Computed properties of SrCoNi4 (P-6m2)

This crystal was built from SrPtCu4 (P-6m2; itself a constructed crystal) by replacing Cu by Ni, then replacing Pt by Co.

Structure relaxed by r2SCAN in the program VASP. Also run on that structure: OFR2 (VASP). Relaxed separately: PBEsol (VASP) and the machine-learned potential PET-OMat-S.

Computing times, on virtual CPUs of a shared Intel Xeon server
Method | k-points | One run
r2SCAN (VASP) | 9×9×10 | not given
PBEsol (VASP) | 9×9×10 | not given
OFR2 (VASP) | 9×9×10 | not given
PET-OMat-S | n/a | under 1 s on 1 CPU
PBEsol+DMFT (w2dynamics) | 14×14×14 | 19 min on 8 CPUs
One run is the wall time to compute the 6-atom cell from scratch, at fixed geometry with those k-points, plus any analysis of its bands, orbitals and charges, which differs between methods. DMFT's k-points and times are for primitive cells, which can have fewer atoms, and one run covers its bands and all the iterations of its loop.

A machine-learned potential finds that this structure, once disturbed, distorts and gains at least 6 meV per atom. r2SCAN tends to overstate a metal's moments. OFR2 is an orbital-free form of r2SCAN, made for metals, which takes the density's Laplacian in place of the kinetic energy density. The density of states is a broadened average over interpolated bands, and can be 20% or more from the value at the Fermi level itself. Bulk SrCoNi4 was computed with parallel spins. At its relaxed geometry under PBEsol, one antiparallel start ends about 15 meV per magnetic atom higher, and no other order was tried.

The crystal is hexagonal (P-6m2). Its primitive cell in extended XYZ format, in Å:
6
Lattice="5.0882 0 0 -2.5441 4.4065 0 0 0 3.8371" pbc="T T T"
Ni 2.544 1.469 0
Ni 1.272 2.203 1.919
Ni 3.816 2.203 1.919
Ni 2.544 0 1.919
Sr 0 0 0
Co 0 2.938 0

At 0 K, PET-OMat-S finds it unstable, with imaginary vibration in a supercell of 48 atoms (down to 69i cm⁻¹). In r2SCAN it is unstable against its elements.

Formation energy (eV/atom): r2SCAN gives 0.073, PBEsol gives 0.072, PET-OMat-S gives 0.052
Spin moment per atom (μB): r2SCAN gives 0.65, PBEsol gives 0.57, OFR2 gives 0.60
Volume per atom (Å³): r2SCAN gives 14.34, PBEsol gives 13.90, PET-OMat-S gives 14.49
Bulk modulus (GPa): PET-OMat-S gives 108
Density of states at E_F (states/eV per atom): r2SCAN gives 1.10, PBEsol gives 1.41, OFR2 gives 1.28

It has no band gap in r2SCAN, and the states at the Fermi level are mainly Ni d and Co d. Dynamical mean-field theory (PBEsol+DMFT in w2dynamics; U = 7.3 eV and J = 0.88 eV on Co d; U = 8.5 eV and J = 0.93 eV on Ni d) describes the paramagnet at 600 K. Such results depend on U and J. The paramagnet is a metal whose quasiparticles are damped, so its mass enhancement is rough. It has a mass enhancement of 3.4 and unscreened d moments of up to 1.5 μB.